Relaxed structures: Pm-3m ScPt3(110) on Fm-3m Co2FeAl(110)

3 cells of ScPt3(110) on 3 of Co2FeAl(110), with [1-11] along [1-1-2]; the film is strained by +0.4% and +0.4% in the plane and −0.1% along its normal. The learned potential PET-MAD placed the film on the substrate, for up to three pairs of terminations. DFT then relaxed up to 6 Å on each side of the interface, with the rest of the substrate held and the rest of the film rigid, and the same atoms of each slab alone.

The interface (18 Al, 36 Co, 18 Fe, 45 Pt and 15 Sc atoms), relaxed in r2SCAN+rVV10:
132
Lattice="3.9907 5.6437 0 -7.9814 5.6437 0 0 0 38.4" pbc="T T F"
Co 0 1.411 6.982
Fe -1.995 2.822 6.982
Fe 1.995 2.822 6.982
Co -3.991 4.233 6.982
Co 0 4.233 6.982
Al -5.986 5.644 6.982
Al -1.995 5.644 6.982
Al 1.995 5.644 6.982
Co -3.991 7.055 6.982
Co 0 7.055 6.982
Fe -1.995 8.466 6.982
Co -3.991 9.877 6.982
Fe 0 0 8.977
Co -1.995 1.411 8.977
Al -3.991 2.822 8.977
Al 0 2.822 8.977
Co -5.986 4.233 8.977
Co -1.995 4.233 8.977
Co 1.995 4.233 8.977
Fe -3.991 5.644 8.977
Fe 0 5.644 8.977
Co -5.986 7.055 8.977
Co -1.995 7.055 8.977
Al -3.991 8.466 8.977
Co 0 1.411 10.973
Fe -1.995 2.822 10.973
Fe 1.995 2.822 10.973
Co -3.991 4.233 10.973
Co 0 4.233 10.973
Al -5.986 5.644 10.973
Al -1.995 5.644 10.973
Al 1.995 5.644 10.973
Co -3.991 7.055 10.973
Co 0 7.055 10.973
Fe -1.995 8.466 10.973
Co -3.991 9.877 10.973
Co -1.995 1.423 12.972
Al 0.002 2.819 12.961
Co -5.985 4.238 12.976
Co -1.996 4.232 12.981
Co 2 4.217 12.977
Fe -7.976 5.647 12.966
Fe -3.987 5.641 12.968
Fe -0.001 5.641 12.965
Co -1.992 7.047 12.976
Co -5.979 7.054 12.987
Al -3.983 8.467 12.969
Al -0.002 8.465 12.963
Al 1.998 5.645 14.909
Co 0.008 1.425 14.986
Fe -1.996 2.824 14.992
Co -3.984 4.223 14.982
Co 0.011 4.209 14.979
Al -1.979 5.622 14.987
Al -5.988 5.655 14.988
Co -3.981 7.049 14.979
Co -0.003 7.061 14.974
Fe -5.97 8.457 14.998
Fe -1.992 8.466 14.955
Co -3.989 9.884 14.979
Fe -0.004 0.045 16.942
Fe -3.962 5.627 16.863
Fe 0.002 5.617 16.885
Co 1.955 6.994 16.904
Co -2.02 9.85 16.942
Al 0.046 2.82 16.987
Al -4.015 2.864 17.035
Co 2.038 4.332 16.956
Co -1.965 7.089 16.97
Al -3.981 8.428 16.965
Co -1.967 4.212 17.16
Co -5.949 6.992 17.182
Pt -1.217 2.233 19.028
Pt 1.556 3.117 19.014
Pt -5.149 5.117 19.029
Pt -2.516 5.914 19.014
Pt 0.218 6.947 18.959
Pt -3.874 9.813 18.965
Sc -1.83 8.342 20.216
Sc -0.486 4.574 20.281
Sc -7.158 6.473 20.324
Pt -3.174 3.639 20.401
Pt 2.149 5.517 20.374
Pt -4.458 7.408 20.396
Pt 1.492 3.167 21.746
Pt -2.478 6.001 21.745
Pt 0.148 6.93 21.732
Pt -3.802 9.753 21.732
Pt -1.157 2.241 21.759
Pt -5.155 5.037 21.757
Sc -3.154 3.639 23.136
Pt -0.493 4.586 23.133
Sc 2.166 5.522 23.12
Pt -7.147 6.458 23.136
Sc -4.484 7.403 23.131
Pt -1.824 8.342 23.126
Pt -1.158 2.229 24.53
Pt 1.502 3.17 24.53
Pt -5.149 5.051 24.53
Pt -2.488 5.992 24.53
Pt 0.172 6.932 24.53
Pt -3.819 9.754 24.53
Pt -3.154 3.64 25.934
Sc -0.493 4.581 25.934
Pt 2.167 5.521 25.934
Sc -7.144 6.462 25.934
Pt -4.484 7.402 25.934
Sc -1.823 8.343 25.934
Pt -1.151 2.232 27.315
Pt 1.498 3.169 27.315
Pt -5.153 5.05 27.315
Pt -2.482 5.995 27.315
Pt 0.168 6.932 27.315
Pt -3.812 9.757 27.315
Sc -3.153 3.642 28.687
Pt -0.491 4.583 28.747
Sc 2.168 5.523 28.687
Pt -7.142 6.464 28.747
Sc -4.483 7.404 28.687
Pt -1.822 8.346 28.747
Pt -1.136 2.241 30.21
Pt 1.482 3.166 30.211
Pt -5.169 5.048 30.211
Pt -2.467 6.003 30.21
Pt 0.152 6.929 30.211
Pt -3.797 9.766 30.21
Pt -3.154 3.645 31.312
Pt 2.167 5.527 31.312
Pt -4.484 7.408 31.312
Sc -0.494 4.585 31.418
Sc -7.145 6.467 31.418
Sc -1.824 8.348 31.418

The strained slab of Pm-3m ScPt3(110) alone (45 Pt and 15 Sc atoms), relaxed in r2SCAN+rVV10:
60
Lattice="3.9907 5.6437 0 -7.9814 5.6437 0 0 0 25.6" pbc="T T F"
Pt -1.095 2.222 6.625
Pt 1.518 3.138 6.625
Pt -5.133 5.02 6.625
Pt -2.425 5.985 6.625
Pt 0.188 6.901 6.625
Pt -3.755 9.748 6.625
Pt -3.116 3.62 7.942
Sc -0.455 4.561 7.854
Pt 2.206 5.502 7.942
Sc -7.106 6.443 7.854
Pt -4.446 7.383 7.942
Sc -1.785 8.323 7.853
Pt -1.125 2.205 9.331
Pt 1.544 3.153 9.331
Pt -5.107 5.035 9.331
Pt -2.455 5.968 9.331
Pt 0.213 6.916 9.331
Pt -3.785 9.73 9.331
Sc -3.116 3.62 10.706
Pt -0.456 4.56 10.706
Sc 2.204 5.501 10.706
Pt -7.107 6.441 10.706
Sc -4.447 7.382 10.706
Pt -1.786 8.323 10.706
Pt -1.122 2.208 12.082
Pt 1.539 3.149 12.082
Pt -5.112 5.03 12.082
Pt -2.452 5.971 12.082
Pt 0.209 6.912 12.082
Pt -3.782 9.733 12.082
Pt -3.117 3.619 13.486
Sc -0.457 4.56 13.486
Pt 2.204 5.501 13.486
Sc -7.108 6.441 13.486
Pt -4.447 7.382 13.486
Sc -1.787 8.322 13.486
Pt -1.115 2.212 14.867
Pt 1.534 3.148 14.867
Pt -5.117 5.03 14.867
Pt -2.445 5.974 14.867
Pt 0.204 6.911 14.867
Pt -3.775 9.736 14.867
Sc -3.117 3.621 16.239
Sc 2.204 5.502 16.239
Sc -4.447 7.384 16.239
Pt -0.455 4.563 16.299
Pt -7.106 6.444 16.299
Pt -1.785 8.325 16.299
Pt -1.1 2.22 17.762
Pt 1.518 3.146 17.764
Pt -5.133 5.027 17.764
Pt -2.43 5.983 17.762
Pt 0.188 6.908 17.764
Pt -3.76 9.745 17.762
Pt -3.118 3.625 18.864
Pt 2.203 5.506 18.864
Pt -4.448 7.387 18.864
Sc -0.458 4.565 18.97
Sc -7.109 6.446 18.97
Sc -1.788 8.327 18.97

The interface (18 Al, 36 Co, 18 Fe, 45 Pt and 15 Sc atoms), relaxed in r2SCAN+rVV10:
132
Lattice="3.9907 5.6437 0 -7.9814 5.6437 0 0 0 38.4" pbc="T T F"
Co 0 1.411 6.9
Fe -1.995 2.822 6.9
Fe 1.995 2.822 6.9
Co -3.991 4.233 6.9
Co 0 4.233 6.9
Al -5.986 5.644 6.9
Al -1.995 5.644 6.9
Al 1.995 5.644 6.9
Co -3.991 7.055 6.9
Co 0 7.055 6.9
Fe -1.995 8.466 6.9
Co -3.991 9.877 6.9
Fe 0 0 8.896
Co -1.995 1.411 8.896
Al -3.991 2.822 8.896
Al 0 2.822 8.896
Co -5.986 4.233 8.896
Co -1.995 4.233 8.896
Co 1.995 4.233 8.896
Fe -3.991 5.644 8.896
Fe 0 5.644 8.896
Co -5.986 7.055 8.896
Co -1.995 7.055 8.896
Al -3.991 8.466 8.896
Co 0 1.411 10.891
Fe -1.995 2.822 10.891
Fe 1.995 2.822 10.891
Co -3.991 4.233 10.891
Co 0 4.233 10.891
Al -5.986 5.644 10.891
Al -1.995 5.644 10.891
Al 1.995 5.644 10.891
Co -3.991 7.055 10.891
Co 0 7.055 10.891
Fe -1.995 8.466 10.891
Co -3.991 9.877 10.891
Al -3.99 2.834 12.881
Al 0.004 2.819 12.869
Co -1.993 4.225 12.893
Co 1.999 4.238 12.898
Fe -3.991 5.647 12.891
Fe 0.006 5.645 12.873
Co -5.984 7.045 12.895
Co -1.993 7.068 12.899
Co 1.994 7.053 12.908
Al -3.993 8.453 12.893
Co -1.999 9.873 12.901
Fe -3.993 11.28 12.879
Al -1.998 5.649 14.847
Co 0 1.398 14.867
Fe -1.987 2.825 14.911
Co -3.981 4.247 14.9
Co 0.01 4.228 14.863
Al -5.975 5.624 14.894
Al 1.994 5.662 14.925
Co -3.985 7.043 14.932
Co -0.002 7.071 14.872
Fe -5.982 8.458 14.875
Fe -2.006 8.474 14.931
Co -4.002 9.863 14.894
Fe 0.024 5.662 16.748
Al 0.018 2.764 16.826
Fe 3.965 5.639 16.776
Co -5.992 7.044 16.83
Al -0.015 8.473 16.812
Co 1.963 4.177 16.913
Co -1.894 4.302 16.85
Co -2.004 6.97 16.903
Al -3.972 8.497 16.915
Co -5.996 4.289 17.004
Fe -3.97 5.59 16.99
Co -2.009 1.463 17.129
Pt -2.981 3.493 18.96
Pt 2.371 5.426 18.98
Pt -4.242 7.222 18.957
Sc -0.302 4.489 19.207
Sc -6.896 6.362 19.156
Sc -1.647 8.212 19.18
Pt -0.962 2.127 20.368
Pt 1.745 3.058 20.372
Pt -4.93 4.897 20.377
Pt -2.308 5.862 20.395
Pt 0.4 6.816 20.411
Pt -3.631 9.646 20.366
Sc -2.945 3.515 21.842
Pt -0.28 4.453 21.846
Sc 2.383 5.397 21.826
Pt -6.933 6.343 21.827
Sc -4.283 7.283 21.822
Pt -1.624 8.215 21.846
Pt -0.94 2.1 23.223
Pt 1.702 3.042 23.227
Pt -4.949 4.93 23.218
Pt -2.273 5.863 23.226
Pt 0.374 6.806 23.228
Pt -3.605 9.628 23.217
Pt -2.945 3.514 24.61
Sc -0.284 4.454 24.61
Pt 2.376 5.395 24.61
Sc -6.936 6.335 24.61
Pt -4.275 7.276 24.61
Sc -1.615 8.217 24.61
Pt -0.95 2.103 26.014
Pt 1.711 3.043 26.014
Pt -4.94 4.925 26.014
Pt -2.28 5.865 26.014
Pt 0.381 6.806 26.014
Pt -3.61 9.628 26.014
Sc -2.942 3.514 27.395
Pt -0.284 4.455 27.393
Sc 2.379 5.395 27.395
Pt -6.935 6.336 27.393
Sc -4.272 7.276 27.395
Pt -1.614 8.218 27.393
Pt -0.949 2.103 28.759
Pt 1.717 3.046 28.757
Pt -4.934 4.927 28.757
Pt -2.279 5.866 28.759
Pt 0.387 6.808 28.757
Pt -3.61 9.628 28.759
Pt -2.941 3.517 30.165
Sc -0.278 4.457 30.237
Pt 2.38 5.398 30.165
Sc -6.929 6.339 30.237
Pt -4.271 7.279 30.165
Sc -1.608 8.22 30.237
Pt -0.914 2.116 31.468
Pt 1.691 3.038 31.468
Pt -4.96 4.919 31.468
Pt -2.244 5.879 31.468
Pt 0.361 6.8 31.468
Pt -3.574 9.641 31.468

The strained slab of Pm-3m ScPt3(110) alone (45 Pt and 15 Sc atoms), relaxed in r2SCAN+rVV10:
60
Lattice="3.9907 5.6437 0 -7.9814 5.6437 0 0 0 25.6" pbc="T T F"
Sc -0.267 4.448 6.629
Sc -6.917 6.329 6.629
Sc -1.597 8.211 6.629
Pt -2.926 3.508 6.725
Pt 2.395 5.389 6.725
Pt -4.256 7.27 6.725
Pt -0.909 2.109 7.819
Pt 1.707 3.024 7.818
Pt -4.944 4.906 7.819
Pt -2.239 5.872 7.818
Pt 0.377 6.787 7.818
Pt -3.569 9.634 7.819
Sc -2.926 3.506 9.347
Pt -0.266 4.448 9.304
Sc 2.395 5.388 9.346
Pt -6.917 6.329 9.304
Sc -4.257 7.269 9.346
Pt -1.596 8.21 9.304
Pt -0.922 2.095 10.716
Pt 1.721 3.037 10.716
Pt -4.93 4.919 10.716
Pt -2.253 5.857 10.716
Pt 0.391 6.8 10.716
Pt -3.583 9.62 10.716
Pt -2.926 3.506 12.113
Sc -0.266 4.447 12.113
Pt 2.395 5.388 12.113
Sc -6.917 6.328 12.113
Pt -4.256 7.269 12.113
Sc -1.596 8.209 12.113
Pt -0.931 2.095 13.517
Pt 1.73 3.036 13.517
Pt -4.922 4.917 13.517
Pt -2.261 5.858 13.517
Pt 0.399 6.798 13.517
Pt -3.591 9.62 13.517
Sc -2.923 3.506 14.898
Pt -0.265 4.448 14.896
Sc 2.398 5.388 14.898
Pt -6.916 6.329 14.896
Sc -4.253 7.269 14.898
Pt -1.595 8.21 14.896
Pt -0.93 2.096 16.262
Pt 1.736 3.039 16.26
Pt -4.915 4.92 16.26
Pt -2.261 5.858 16.262
Pt 0.406 6.801 16.26
Pt -3.591 9.621 16.262
Pt -2.922 3.509 17.669
Sc -0.26 4.45 17.74
Pt 2.399 5.39 17.669
Sc -6.911 6.331 17.74
Pt -4.252 7.272 17.669
Sc -1.59 8.212 17.74
Pt -0.895 2.109 18.971
Pt 1.71 3.03 18.971
Pt -4.941 4.912 18.971
Pt -2.225 5.871 18.971
Pt 0.38 6.793 18.971
Pt -3.555 9.634 18.971
